Relaxed surfaces of VTiC2 (Pmmn)

Miller indices refer to the conventional cell with roughly a = 3.0 Å, b = 4.2 Å, c = 5.9 Å. A slab's termination, or an adsorbate's site, needn't be the most stable one. Unless it was free, the lattice is the bulk crystal's, which may come from another functional.

A (010) slab (12 C, 6 Ti and 6 V atoms), relaxed in PBEsol:
24
Lattice="2.9621 0 0 0 5.9524 0 0 0 25.2156" pbc="T T F"
C 0 2.175 7.302
C 0 5.255 7.337
Ti 1.481 3.725 7.392
V 1.481 0.733 7.531
C 1.481 3.759 9.425
C 1.481 0.716 9.455
Ti 0 2.241 9.48
V 0 5.208 9.507
V 1.481 0.737 11.549
C 0 2.195 11.555
Ti 1.481 3.735 11.557
C 0 5.244 11.561
C 1.481 0.709 13.655
Ti 0 2.217 13.658
C 1.481 3.757 13.661
V 0 5.216 13.667
V 1.481 0.744 15.708
Ti 1.481 3.711 15.736
C 0 2.193 15.791
C 0 5.237 15.761
V 0 5.219 17.685
Ti 0 2.227 17.823
C 1.481 0.697 17.879
C 1.481 3.777 17.913

A (102) slab (20 C, 10 Ti and 10 V atoms), relaxed in PBEsol:
40
Lattice="4.2062 0 0 0 8.3981 0 0 0 23.1516" pbc="T T F"
C 0 0.507 7.306
C 2.103 2.69 7.338
Ti 2.103 0.523 7.431
Ti 0 2.672 7.446
C 0 4.778 7.381
C 2.103 6.793 7.364
V 0 6.807 7.539
V 2.103 4.756 7.553
C 0 6.827 9.437
Ti 0 0.591 9.521
C 2.103 0.576 9.476
V 2.103 2.636 9.527
C 0 2.669 9.481
V 0 4.695 9.532
C 2.103 4.723 9.45
Ti 2.103 6.868 9.532
C 2.103 2.631 11.549
C 0 4.729 11.548
C 0 0.583 11.602
V 2.103 0.574 11.587
V 0 2.64 11.565
Ti 2.103 4.741 11.558
Ti 0 6.872 11.594
C 2.103 6.883 11.604
V 0 0.578 13.625
Ti 2.103 2.623 13.63
Ti 0 4.744 13.619
V 2.103 6.917 13.62
C 2.103 0.545 13.671
C 0 2.638 13.675
C 2.103 4.785 13.714
C 0 6.889 13.702
V 2.103 4.805 15.612
V 0 6.856 15.598
Ti 2.103 0.542 15.706
Ti 0 2.691 15.721
C 0 0.524 15.813
C 2.103 2.707 15.846
C 0 4.819 15.788
C 2.103 6.834 15.771
